Relaxed structures from a DFT study of Mg at the (11-21)[1-100] symmetric tilt grain boundary in hcp Ru

They can include metastable forms and reference structures, such as a clean host or a free molecule. Learned potentials proposed many of the starting structures, and made any amorphous part.

A periodic cell (MgRu159), relaxed in r2SCAN with the first 28 atoms held:
160
Lattice="9.3673 0 0 -4.6836 8.9433 0 0 0 25.8807" pbc="T T T"
Ru 2.342 2.517 0
Ru 7.025 2.517 0
Ru 0 6.989 0
Ru 4.684 6.989 0
Ru 1.033 0.376 0.723
Ru 5.717 0.376 0.723
Ru -1.309 4.848 0.723
Ru 3.375 4.848 0.723
Ru 0.158 2.822 1.337
Ru 4.842 2.822 1.337
Ru -2.184 7.294 1.337
Ru 2.5 7.294 1.337
Ru 3.35 0.806 1.944
Ru 8.034 0.806 1.944
Ru 1.008 5.278 1.944
Ru 5.692 5.278 1.944
Ru 1.333 0.806 23.937
Ru 6.017 0.806 23.937
Ru -1.008 5.278 23.937
Ru 3.675 5.278 23.937
Ru -0.158 2.822 24.543
Ru 4.526 2.822 24.543
Ru -2.5 7.294 24.543
Ru 2.184 7.294 24.543
Ru 3.65 0.376 25.157
Ru 8.334 0.376 25.157
Ru 1.309 4.848 25.157
Ru 5.992 4.848 25.157
Ru 2.497 3.232 2.603
Ru 7.182 3.23 2.602
Ru 0.156 7.704 2.606
Ru 4.839 7.703 2.606
Ru 0.972 1.21 3.245
Ru 5.653 1.208 3.248
Ru -1.37 5.677 3.245
Ru 3.313 5.679 3.245
Ru 0.19 3.664 3.885
Ru 4.872 3.661 3.886
Ru -2.153 8.137 3.881
Ru 2.53 8.136 3.882
Ru 3.311 1.638 4.533
Ru 7.988 1.636 4.547
Ru 0.966 6.104 4.54
Ru 5.651 6.106 4.536
Ru 2.526 4.081 5.185
Ru 7.209 4.084 5.187
Ru 0.184 8.542 5.19
Ru 4.869 8.554 5.186
Ru 0.971 2.054 5.83
Ru 5.655 2.054 5.832
Ru -1.368 6.527 5.822
Ru 3.312 6.515 5.83
Ru 2.523 0.019 6.467
Ru 7.208 0.016 6.467
Ru 0.182 4.484 6.478
Ru 4.865 4.494 6.464
Ru 3.311 2.45 7.119
Ru 8.003 2.449 7.08
Ru 0.974 6.934 7.096
Ru 5.645 6.943 7.1
Ru 4.866 0.42 7.747
Ru -2.165 4.943 7.728
Ru 2.531 4.903 7.75
Ru 0.184 0.426 7.756
Ru 0.99 2.865 8.385
Ru 5.624 2.863 8.384
Ru -1.381 7.325 8.413
Ru 3.318 7.333 8.397
Ru 0.204 5.365 9.034
Ru 2.534 0.84 9.056
Ru 7.211 0.796 9.058
Ru 4.895 5.312 9.054
Mg -1.367 3.316 9.69
Ru 3.333 3.301 9.697
Ru -3.716 7.773 9.686
Ru 0.978 7.778 9.688
Ru 0.164 1.226 10.349
Ru 4.848 1.265 10.331
Ru 2.496 5.75 10.332
Ru -2.198 5.791 10.351
Ru 1.046 3.705 11.018
Ru 5.659 3.671 11.004
Ru -1.327 8.184 11.004
Ru 3.336 8.184 11
Ru 2.498 1.674 11.602
Ru 7.17 1.685 11.621
Ru 4.844 6.148 11.585
Ru 0.173 6.175 11.565
Ru 3.377 4.12 12.214
Ru -3.631 8.585 12.232
Ru 1.05 8.594 12.243
Ru -1.185 4.149 12.316
Ru -0.012 1.933 12.957
Ru 4.626 1.952 12.979
Ru -2.391 6.423 12.971
Ru 2.305 6.42 12.97
Ru 6.021 4.048 13.65
Ru 1.299 4.06 13.666
Ru -1.032 8.531 13.671
Ru 3.666 8.53 13.676
Ru 2.193 1.617 14.273
Ru 6.853 1.593 14.269
Ru -0.165 6.073 14.265
Ru 4.532 6.069 14.257
Ru -1.022 3.628 14.892
Ru 3.688 3.634 14.905
Ru -3.356 8.101 14.888
Ru 1.328 8.095 14.895
Ru 2.178 5.68 15.548
Ru -0.166 1.211 15.558
Ru 4.52 1.207 15.556
Ru -2.508 5.681 15.553
Ru 1.377 3.235 16.192
Ru 6.053 3.228 16.182
Ru -0.973 7.705 16.192
Ru 3.712 7.705 16.189
Ru 2.15 0.785 16.832
Ru 6.837 0.786 16.833
Ru -0.19 5.254 16.828
Ru 4.494 5.262 16.835
Ru -0.968 2.819 17.49
Ru 3.714 2.821 17.482
Ru -3.311 7.29 17.483
Ru 1.372 7.291 17.483
Ru -0.185 0.379 18.132
Ru 4.497 0.379 18.134
Ru -2.527 4.851 18.131
Ru 2.156 4.853 18.133
Ru 1.37 2.414 18.774
Ru 6.055 2.414 18.775
Ru -0.971 6.886 18.776
Ru 3.711 6.887 18.777
Ru -0.183 4.449 19.413
Ru 4.5 4.449 19.41
Ru -2.525 8.921 19.412
Ru 2.158 8.921 19.413
Ru -0.971 2.015 20.05
Ru 3.712 2.016 20.05
Ru -3.313 6.487 20.049
Ru 1.37 6.487 20.049
Ru 2.156 4.048 20.694
Ru 6.84 4.049 20.694
Ru -0.186 8.52 20.694
Ru 4.498 8.519 20.695
Ru 1.374 1.609 21.345
Ru 6.057 1.609 21.343
Ru -0.968 6.081 21.344
Ru 3.716 6.08 21.343
Ru -0.189 3.641 21.996
Ru 4.495 3.642 21.995
Ru -2.53 8.113 21.996
Ru 2.153 8.114 21.995
Ru 3.71 1.192 22.634
Ru 8.394 1.192 22.634
Ru 1.369 5.663 22.633
Ru 6.053 5.663 22.633
Ru 2.186 3.221 23.274
Ru 6.869 3.221 23.274
Ru -0.156 7.693 23.274
Ru 4.527 7.692 23.274

A slab (MgRu159, net moment 4.3 μB), relaxed in r2SCAN with the first 28 atoms held:
160
Lattice="9.3673 0 0 -4.6836 8.9433 0 0 0 37.85" pbc="T T F"
Ru 1.324 0.808 16.659
Ru 6.008 0.808 16.659
Ru -1.018 5.279 16.659
Ru 3.666 5.279 16.659
Ru -0.171 2.824 17.26
Ru 4.512 2.824 17.26
Ru -2.513 7.295 17.26
Ru 2.17 7.295 17.26
Ru 3.639 0.375 17.881
Ru 8.323 0.375 17.881
Ru 1.298 4.847 17.881
Ru 5.981 4.847 17.881
Ru 2.342 2.521 18.608
Ru 7.025 2.521 18.608
Ru 0 6.993 18.608
Ru 4.683 6.993 18.608
Ru 1.017 0.392 19.326
Ru 5.701 0.392 19.326
Ru -1.324 4.863 19.326
Ru 3.359 4.863 19.326
Ru 0.151 2.844 19.934
Ru 4.834 2.844 19.934
Ru -2.191 7.316 19.934
Ru 2.492 7.316 19.934
Ru 3.34 0.829 20.549
Ru 8.024 0.829 20.549
Ru 0.998 5.301 20.549
Ru 5.682 5.301 20.549
Ru 1.374 4.048 6.498
Ru 6.056 4.046 6.498
Ru -0.969 8.518 6.498
Ru 3.716 8.52 6.498
Ru 2.156 1.637 7.053
Ru 6.84 1.636 7.053
Ru -0.186 6.108 7.053
Ru 4.497 6.109 7.053
Ru -0.954 3.683 7.613
Ru 3.73 3.682 7.613
Ru -3.296 8.154 7.612
Ru 1.388 8.154 7.613
Ru -0.179 1.22 8.224
Ru 4.504 1.22 8.223
Ru -2.521 5.691 8.223
Ru 2.163 5.691 8.224
Ru 1.352 3.259 8.922
Ru 6.036 3.259 8.922
Ru -0.989 7.731 8.922
Ru 3.694 7.731 8.922
Ru 2.14 0.817 9.546
Ru 6.824 0.817 9.546
Ru -0.202 5.289 9.546
Ru 4.482 5.289 9.546
Ru -0.976 2.84 10.2
Ru 3.708 2.84 10.2
Ru -3.318 7.312 10.2
Ru 1.366 7.312 10.2
Ru -0.197 0.406 10.841
Ru 4.486 0.406 10.841
Ru -2.539 4.878 10.841
Ru 2.144 4.878 10.841
Ru 1.364 2.434 11.5
Ru 6.047 2.434 11.5
Ru -0.978 6.905 11.5
Ru 3.705 6.905 11.5
Ru -0.194 4.467 12.13
Ru 4.49 4.467 12.13
Ru -2.536 8.939 12.13
Ru 2.148 8.939 12.13
Ru -0.981 2.031 12.766
Ru 3.703 2.031 12.767
Ru -3.323 6.503 12.767
Ru 1.361 6.503 12.766
Ru 2.146 4.063 13.412
Ru 6.83 4.063 13.412
Ru -0.196 8.534 13.412
Ru 4.488 8.534 13.412
Ru 1.364 1.619 14.065
Ru 6.048 1.619 14.066
Ru -0.978 6.091 14.065
Ru 3.706 6.091 14.066
Ru -0.199 3.651 14.716
Ru 4.484 3.651 14.716
Ru -2.541 8.122 14.716
Ru 2.143 8.122 14.716
Ru 3.701 1.198 15.354
Ru 8.385 1.198 15.355
Ru 1.359 5.67 15.355
Ru 6.043 5.67 15.355
Ru 2.178 3.227 15.995
Ru 6.861 3.226 15.995
Ru -0.164 7.698 15.995
Ru 4.519 7.698 15.995
Ru 2.49 3.248 21.212
Ru 7.174 3.248 21.213
Ru 0.148 7.719 21.212
Ru 4.831 7.718 21.211
Ru 5.645 1.221 21.85
Ru -1.381 5.693 21.85
Ru 3.303 5.693 21.849
Ru 0.961 1.222 21.852
Ru 0.177 3.671 22.487
Ru 4.861 3.671 22.486
Ru -2.164 8.145 22.489
Ru 2.52 8.145 22.489
Ru 3.299 1.641 23.141
Ru 7.983 1.639 23.144
Ru 0.958 6.113 23.14
Ru 5.64 6.113 23.142
Ru 2.517 4.08 23.789
Ru 7.201 4.08 23.787
Ru 0.174 8.552 23.791
Ru 4.858 8.556 23.792
Ru 0.957 2.05 24.436
Ru 5.641 2.052 24.432
Ru -1.384 6.522 24.434
Ru 3.301 6.525 24.436
Ru 2.519 0.02 25.075
Ru 7.196 0.02 25.073
Ru 0.174 4.491 25.075
Ru 4.855 4.49 25.072
Ru 3.299 2.451 25.717
Ru 7.984 2.455 25.717
Ru 0.958 6.929 25.714
Ru 5.643 6.934 25.712
Ru 4.861 0.424 26.348
Ru 2.515 4.894 26.349
Ru 0.181 0.433 26.378
Ru -2.166 4.889 26.352
Ru 0.954 2.874 27.017
Ru 5.636 2.869 27.008
Ru -1.383 7.329 27.009
Ru 3.298 7.342 27.005
Ru 0.175 5.305 27.646
Ru 4.857 5.3 27.642
Ru 2.519 0.838 27.661
Ru 7.203 0.831 27.654
Ru -1.379 3.268 28.3
Ru 3.3 3.285 28.299
Ru -3.738 7.748 28.305
Ru 0.955 7.746 28.31
Ru 0.156 1.235 28.93
Ru -2.189 5.722 28.912
Ru 2.508 5.726 28.924
Ru 4.842 1.247 28.955
Ru 0.974 3.704 29.606
Ru 5.646 3.688 29.609
Ru -1.354 8.133 29.614
Ru 3.313 8.16 29.618
Ru 2.577 1.661 30.208
Ru 7.172 1.668 30.191
Ru 0.196 6.113 30.246
Ru 4.869 6.114 30.218
Ru -1.41 4.13 30.766
Ru 3.289 4.099 30.791
Ru -3.681 8.49 30.788
Ru 0.961 8.546 30.813
Ru 4.872 2.048 31.361
Ru -2.145 6.516 31.359
Ru 2.536 6.516 31.358
Mg 0.194 2.055 31.652

A slab (MgRu160, net moment 3.6 μB), relaxed in r2SCAN with the first 28 atoms held:
161
Lattice="9.3673 0 0 -4.6836 8.9433 0 0 0 37.85" pbc="T T F"
Ru 1.324 0.808 16.659
Ru 6.008 0.808 16.659
Ru -1.018 5.279 16.659
Ru 3.666 5.279 16.659
Ru -0.171 2.824 17.26
Ru 4.512 2.824 17.26
Ru -2.513 7.295 17.26
Ru 2.17 7.295 17.26
Ru 3.639 0.375 17.881
Ru 8.323 0.375 17.881
Ru 1.298 4.847 17.881
Ru 5.981 4.847 17.881
Ru 2.342 2.521 18.608
Ru 7.025 2.521 18.608
Ru 0 6.993 18.608
Ru 4.683 6.993 18.608
Ru 1.017 0.392 19.326
Ru 5.701 0.392 19.326
Ru -1.324 4.863 19.326
Ru 3.359 4.863 19.326
Ru 0.151 2.844 19.934
Ru 4.834 2.844 19.934
Ru -2.191 7.316 19.934
Ru 2.492 7.316 19.934
Ru 3.34 0.829 20.549
Ru 8.024 0.829 20.549
Ru 0.998 5.301 20.549
Ru 5.682 5.301 20.549
Mg -0.219 2.048 5.542
Ru 6.037 4.025 6.478
Ru 1.4 4.099 6.482
Ru -0.955 8.534 6.497
Ru 3.681 8.471 6.478
Ru 2.154 1.641 7.021
Ru 6.811 1.618 7.036
Ru -0.18 6.105 7.045
Ru 4.49 6.103 7.061
Ru -0.965 3.702 7.62
Ru 3.713 3.669 7.604
Ru 1.372 8.141 7.609
Ru -3.292 8.152 7.617
Ru -0.19 1.192 8.235
Ru 4.508 1.213 8.248
Ru -2.529 5.687 8.211
Ru 2.182 5.718 8.265
Ru 1.351 3.258 8.901
Ru 6.044 3.257 8.913
Ru -0.997 7.729 8.919
Ru 3.701 7.721 8.938
Ru 2.139 0.816 9.54
Ru 6.827 0.818 9.547
Ru -0.198 5.295 9.554
Ru 4.491 5.282 9.551
Ru -0.97 2.843 10.194
Ru 3.703 2.836 10.199
Ru -3.315 7.311 10.193
Ru 1.361 7.31 10.204
Ru -0.198 0.412 10.837
Ru 4.483 0.406 10.843
Ru -2.536 4.877 10.839
Ru 2.143 4.876 10.838
Ru 1.363 2.436 11.494
Ru 6.047 2.434 11.495
Ru -0.979 6.906 11.503
Ru 3.705 6.907 11.5
Ru -0.193 4.467 12.13
Ru 4.489 4.466 12.13
Ru -2.535 8.941 12.129
Ru 2.147 8.94 12.132
Ru -0.982 2.031 12.768
Ru 3.705 2.03 12.768
Ru -3.323 6.502 12.767
Ru 1.362 6.502 12.769
Ru 2.147 4.062 13.413
Ru 6.829 4.062 13.41
Ru -0.195 8.535 13.416
Ru 4.489 8.534 13.413
Ru 1.363 1.62 14.064
Ru 6.047 1.62 14.066
Ru -0.978 6.09 14.065
Ru 3.706 6.091 14.065
Ru -0.199 3.65 14.715
Ru 4.485 3.65 14.715
Ru -2.542 8.123 14.714
Ru 2.143 8.122 14.716
Ru 3.701 1.198 15.355
Ru 8.385 1.199 15.353
Ru 1.359 5.67 15.354
Ru 6.043 5.67 15.354
Ru 2.177 3.227 15.995
Ru 6.862 3.226 15.996
Ru -0.164 7.698 15.995
Ru 4.519 7.698 15.995
Ru 2.49 3.248 21.213
Ru 7.174 3.248 21.212
Ru 0.148 7.72 21.213
Ru 4.832 7.719 21.213
Ru 0.961 1.221 21.85
Ru -1.38 5.693 21.85
Ru 3.304 5.693 21.85
Ru 5.645 1.221 21.85
Ru 0.177 3.672 22.487
Ru 4.861 3.672 22.487
Ru -2.165 8.143 22.487
Ru 2.519 8.144 22.487
Ru 3.298 1.64 23.141
Ru 7.982 1.64 23.141
Ru 0.957 6.112 23.141
Ru 5.64 6.111 23.141
Ru 2.517 4.081 23.789
Ru 7.201 4.081 23.789
Ru 0.175 8.552 23.789
Ru 4.859 8.552 23.789
Ru 0.957 2.053 24.435
Ru 5.641 2.053 24.435
Ru -1.385 6.524 24.435
Ru 3.299 6.524 24.435
Ru 2.515 0.02 25.076
Ru 7.198 0.02 25.076
Ru 0.173 4.492 25.076
Ru 4.856 4.492 25.076
Ru 3.3 2.455 25.716
Ru 7.984 2.456 25.716
Ru 0.958 6.927 25.716
Ru 5.642 6.927 25.716
Ru 0.176 0.423 26.351
Ru 4.86 0.423 26.351
Ru -2.166 4.894 26.351
Ru 2.518 4.894 26.351
Ru 0.955 2.869 27.009
Ru 5.639 2.869 27.009
Ru -1.387 7.341 27.009
Ru 3.297 7.341 27.009
Ru 2.52 0.831 27.649
Ru 7.203 0.831 27.649
Ru 0.178 5.302 27.649
Ru 4.861 5.302 27.65
Ru -1.389 3.279 28.304
Ru 3.295 3.279 28.304
Ru -3.731 7.751 28.304
Ru 0.953 7.751 28.304
Ru 0.164 1.25 28.926
Ru 4.847 1.25 28.927
Ru -2.178 5.721 28.927
Ru 2.505 5.721 28.927
Ru 0.974 3.681 29.625
Ru 5.658 3.681 29.625
Ru -1.368 8.153 29.625
Ru 3.316 8.153 29.625
Ru 2.541 1.672 30.236
Ru 7.225 1.672 30.236
Ru 0.2 6.144 30.236
Ru 4.883 6.144 30.236
Ru -1.375 4.098 30.796
Ru 3.309 4.098 30.796
Ru -3.717 8.571 30.795
Ru 0.967 8.57 30.796
Ru 0.185 2.038 31.352
Ru 4.869 2.038 31.352
Ru -2.157 6.509 31.352
Ru 2.527 6.51 31.352

A slab (MgRu160, net moment 3 μB), relaxed in r2SCAN with the first 28 atoms held:
161
Lattice="9.3673 0 0 -4.6836 8.9433 0 0 0 37.85" pbc="T T F"
Ru 1.324 0.808 16.659
Ru 6.008 0.808 16.659
Ru -1.018 5.279 16.659
Ru 3.666 5.279 16.659
Ru -0.171 2.824 17.26
Ru 4.512 2.824 17.26
Ru -2.513 7.295 17.26
Ru 2.17 7.295 17.26
Ru 3.639 0.375 17.881
Ru 8.323 0.375 17.881
Ru 1.298 4.847 17.881
Ru 5.981 4.847 17.881
Ru 2.342 2.521 18.608
Ru 7.025 2.521 18.608
Ru 0 6.993 18.608
Ru 4.683 6.993 18.608
Ru 1.017 0.392 19.326
Ru 5.701 0.392 19.326
Ru -1.324 4.863 19.326
Ru 3.359 4.863 19.326
Ru 0.151 2.844 19.934
Ru 4.834 2.844 19.934
Ru -2.191 7.316 19.934
Ru 2.492 7.316 19.934
Ru 3.34 0.829 20.549
Ru 8.024 0.829 20.549
Ru 0.998 5.301 20.549
Ru 5.682 5.301 20.549
Ru 1.373 4.047 6.498
Ru 6.057 4.047 6.498
Ru -0.969 8.518 6.498
Ru 3.715 8.519 6.498
Ru 2.156 1.637 7.053
Ru 6.84 1.637 7.053
Ru -0.186 6.108 7.053
Ru 4.498 6.109 7.053
Ru -0.954 3.683 7.613
Ru 3.73 3.683 7.613
Ru -3.295 8.154 7.612
Ru 1.388 8.154 7.613
Ru -0.179 1.22 8.224
Ru 4.504 1.22 8.223
Ru -2.521 5.691 8.223
Ru 2.163 5.691 8.224
Ru 1.352 3.259 8.922
Ru 6.036 3.259 8.922
Ru -0.989 7.731 8.922
Ru 3.694 7.731 8.922
Ru 2.14 0.817 9.546
Ru 6.824 0.817 9.546
Ru -0.201 5.289 9.546
Ru 4.482 5.289 9.546
Ru -0.976 2.84 10.2
Ru 3.708 2.84 10.2
Ru -3.318 7.312 10.2
Ru 1.366 7.312 10.2
Ru -0.197 0.406 10.841
Ru 4.486 0.406 10.84
Ru -2.539 4.878 10.841
Ru 2.144 4.878 10.841
Ru 1.364 2.434 11.5
Ru 6.047 2.434 11.5
Ru -0.978 6.905 11.5
Ru 3.705 6.905 11.5
Ru -0.194 4.467 12.13
Ru 4.49 4.467 12.13
Ru -2.536 8.939 12.13
Ru 2.148 8.939 12.13
Ru -0.981 2.031 12.766
Ru 3.703 2.031 12.766
Ru -3.322 6.503 12.766
Ru 1.361 6.503 12.767
Ru 2.146 4.063 13.412
Ru 6.83 4.063 13.412
Ru -0.196 8.534 13.412
Ru 4.488 8.534 13.412
Ru 1.364 1.619 14.065
Ru 6.048 1.619 14.066
Ru -0.978 6.091 14.065
Ru 3.706 6.091 14.065
Ru -0.199 3.651 14.716
Ru 4.484 3.651 14.716
Ru -2.541 8.122 14.716
Ru 2.142 8.122 14.716
Ru 3.701 1.198 15.355
Ru 8.385 1.198 15.354
Ru 1.359 5.67 15.354
Ru 6.043 5.67 15.354
Ru 2.178 3.226 15.995
Ru 6.861 3.227 15.995
Ru -0.164 7.698 15.995
Ru 4.519 7.698 15.996
Ru 2.489 3.248 21.213
Ru 7.174 3.247 21.212
Ru 0.146 7.718 21.212
Ru 4.831 7.719 21.212
Ru -1.382 5.693 21.85
Ru 0.962 1.221 21.85
Ru 5.645 1.221 21.853
Ru 3.302 5.692 21.85
Ru 0.176 3.671 22.488
Ru 4.86 3.671 22.488
Ru -2.164 8.145 22.487
Ru 2.519 8.145 22.489
Ru 3.299 1.64 23.144
Ru 7.982 1.641 23.143
Ru 0.957 6.112 23.142
Ru 5.641 6.111 23.138
Ru 2.518 4.079 23.789
Ru 7.199 4.079 23.788
Ru 0.173 8.555 23.79
Ru 4.857 8.551 23.791
Ru 5.641 2.05 24.437
Ru 0.957 2.052 24.434
Ru -1.384 6.521 24.429
Ru 3.298 6.523 24.431
Ru 2.512 0.022 25.071
Ru 7.201 0.019 25.074
Ru 0.171 4.488 25.072
Ru 4.857 4.491 25.077
Ru 3.3 2.457 25.719
Ru 7.982 2.45 25.719
Ru 0.954 6.932 25.716
Ru 5.643 6.928 25.711
Ru 0.177 0.425 26.352
Ru 4.865 0.434 26.382
Ru -2.169 4.889 26.352
Ru 2.515 4.891 26.351
Ru 0.951 2.87 27.016
Ru 5.639 2.876 27.023
Ru -1.386 7.334 26.984
Ru 3.294 7.329 27.009
Ru 2.515 0.836 27.643
Ru 4.853 5.312 27.644
Ru 7.203 0.829 27.662
Ru 0.173 5.299 27.656
Ru -1.381 3.273 28.306
Ru 3.3 3.269 28.306
Ru -3.733 7.74 28.302
Ru 0.958 7.746 28.296
Ru 4.847 1.24 28.935
Ru -2.186 5.71 28.903
Ru 2.494 5.723 28.909
Ru 0.18 1.239 28.965
Ru 0.969 3.669 29.63
Ru 5.652 3.709 29.605
Ru -1.398 8.14 29.565
Ru 3.33 8.133 29.592
Ru 2.53 1.648 30.236
Ru 7.255 1.636 30.211
Ru 0.182 6.119 30.216
Ru 4.879 6.128 30.262
Ru -1.394 4.11 30.795
Ru 3.27 4.161 30.765
Ru -3.708 8.555 30.826
Ru 0.838 8.534 30.863
Ru 2.516 6.564 31.348
Ru 0.156 2.022 31.391
Ru -2.157 6.522 31.373
Mg 5.006 2.214 31.762
Ru -1.286 8.869 31.977

A slab (MgRu159, net moment 3.6 μB), relaxed in r2SCAN with the first 28 atoms held:
160
Lattice="9.3673 0 0 -4.6836 8.9433 0 0 0 37.85" pbc="T T F"
Ru 1.324 0.808 16.659
Ru 6.008 0.808 16.659
Ru -1.018 5.279 16.659
Ru 3.666 5.279 16.659
Ru -0.171 2.824 17.26
Ru 4.512 2.824 17.26
Ru -2.513 7.295 17.26
Ru 2.17 7.295 17.26
Ru 3.639 0.375 17.881
Ru 8.323 0.375 17.881
Ru 1.298 4.847 17.881
Ru 5.981 4.847 17.881
Ru 2.342 2.521 18.608
Ru 7.025 2.521 18.608
Ru 0 6.993 18.608
Ru 4.683 6.993 18.608
Ru 1.017 0.392 19.326
Ru 5.701 0.392 19.326
Ru -1.324 4.863 19.326
Ru 3.359 4.863 19.326
Ru 0.151 2.844 19.934
Ru 4.834 2.844 19.934
Ru -2.191 7.316 19.934
Ru 2.492 7.316 19.934
Ru 3.34 0.829 20.549
Ru 8.024 0.829 20.549
Ru 0.998 5.301 20.549
Ru 5.682 5.301 20.549
Ru 1.374 4.047 6.488
Ru 6.012 4.227 6.482
Ru 3.613 8.356 6.503
Ru -0.952 8.52 6.495
Mg 6.774 1.658 6.66
Ru 2.157 1.625 7.035
Ru -0.187 6.115 7.065
Ru 4.483 6.112 7.077
Ru -0.947 3.712 7.641
Ru 3.739 3.689 7.626
Ru 1.445 8.106 7.553
Ru -3.288 8.152 7.614
Ru -0.182 1.19 8.25
Ru 4.478 1.201 8.241
Ru 2.166 5.679 8.241
Ru -2.507 5.691 8.264
Ru 1.338 3.253 8.915
Ru 6.049 3.261 8.868
Ru -0.994 7.719 8.936
Ru 3.711 7.725 8.966
Ru 2.141 0.816 9.516
Ru 6.837 0.811 9.544
Ru -0.194 5.296 9.563
Ru 4.494 5.277 9.568
Ru -0.978 2.83 10.181
Ru 3.705 2.842 10.199
Ru -3.318 7.311 10.203
Ru 1.361 7.313 10.21
Ru -0.195 0.418 10.845
Ru 4.482 0.409 10.835
Ru -2.534 4.872 10.845
Ru 2.145 4.872 10.839
Ru 1.368 2.438 11.494
Ru 6.042 2.437 11.486
Ru -0.979 6.9 11.503
Ru 3.707 6.906 11.507
Ru 2.147 0 12.136
Ru 6.829 0.006 12.11
Ru -0.196 4.462 12.129
Ru 4.491 4.463 12.133
Ru -0.979 2.033 12.768
Ru 3.704 2.028 12.765
Ru -3.324 6.504 12.771
Ru 1.362 6.505 12.765
Ru 2.147 4.062 13.415
Ru 6.829 4.06 13.411
Ru -0.197 8.535 13.413
Ru 4.49 8.536 13.415
Ru 1.363 1.621 14.067
Ru 6.048 1.619 14.061
Ru -0.977 6.089 14.066
Ru 3.705 6.091 14.068
Ru -0.199 3.65 14.716
Ru 4.486 3.651 14.715
Ru -2.541 8.121 14.715
Ru 2.142 8.124 14.712
Ru 3.702 1.199 15.354
Ru 8.385 1.198 15.352
Ru 1.359 5.671 15.354
Ru 6.042 5.67 15.355
Ru 2.178 3.226 15.996
Ru 6.861 3.225 15.995
Ru -0.165 7.699 15.992
Ru 4.519 7.699 15.995
Ru 2.49 3.248 21.213
Ru 7.174 3.248 21.212
Ru 0.148 7.72 21.213
Ru 4.832 7.719 21.212
Ru 0.962 1.221 21.85
Ru 5.645 1.222 21.85
Ru -1.38 5.693 21.85
Ru 3.304 5.693 21.85
Ru 0.177 3.672 22.487
Ru 4.861 3.672 22.487
Ru -2.165 8.143 22.487
Ru 2.519 8.143 22.487
Ru 3.298 1.64 23.141
Ru 7.982 1.64 23.141
Ru 0.957 6.111 23.141
Ru 5.64 6.111 23.141
Ru 2.517 4.081 23.789
Ru 7.201 4.081 23.789
Ru 0.175 8.552 23.789
Ru 4.859 8.552 23.789
Ru 0.957 2.053 24.435
Ru 5.641 2.053 24.435
Ru -1.385 6.524 24.435
Ru 3.299 6.524 24.435
Ru 2.515 0.02 25.076
Ru 7.198 0.02 25.076
Ru 0.173 4.492 25.076
Ru 4.857 4.492 25.076
Ru 3.3 2.456 25.716
Ru 7.984 2.456 25.716
Ru 0.958 6.927 25.716
Ru 5.642 6.927 25.716
Ru 0.176 0.423 26.351
Ru 4.86 0.423 26.351
Ru -2.166 4.894 26.351
Ru 2.518 4.894 26.351
Ru 0.955 2.869 27.009
Ru 5.639 2.869 27.009
Ru -1.387 7.341 27.009
Ru 3.297 7.341 27.009
Ru 2.52 0.831 27.65
Ru 7.203 0.831 27.649
Ru 0.178 5.302 27.649
Ru 4.861 5.303 27.649
Ru -1.389 3.279 28.304
Ru 3.295 3.279 28.304
Ru -3.731 7.751 28.304
Ru 0.953 7.751 28.304
Ru 0.164 1.25 28.927
Ru 4.847 1.25 28.927
Ru -2.178 5.721 28.927
Ru 2.505 5.721 28.927
Ru 0.974 3.681 29.625
Ru 5.657 3.681 29.625
Ru -1.368 8.153 29.625
Ru 3.316 8.153 29.625
Ru 2.541 1.672 30.236
Ru 7.225 1.672 30.236
Ru 0.2 6.144 30.236
Ru 4.883 6.144 30.236
Ru -1.375 4.098 30.796
Ru 3.309 4.098 30.796
Ru -3.717 8.57 30.796
Ru 0.967 8.57 30.796
Ru 0.185 2.038 31.352
Ru 4.869 2.038 31.352
Ru -2.157 6.509 31.352
Ru 2.527 6.509 31.352
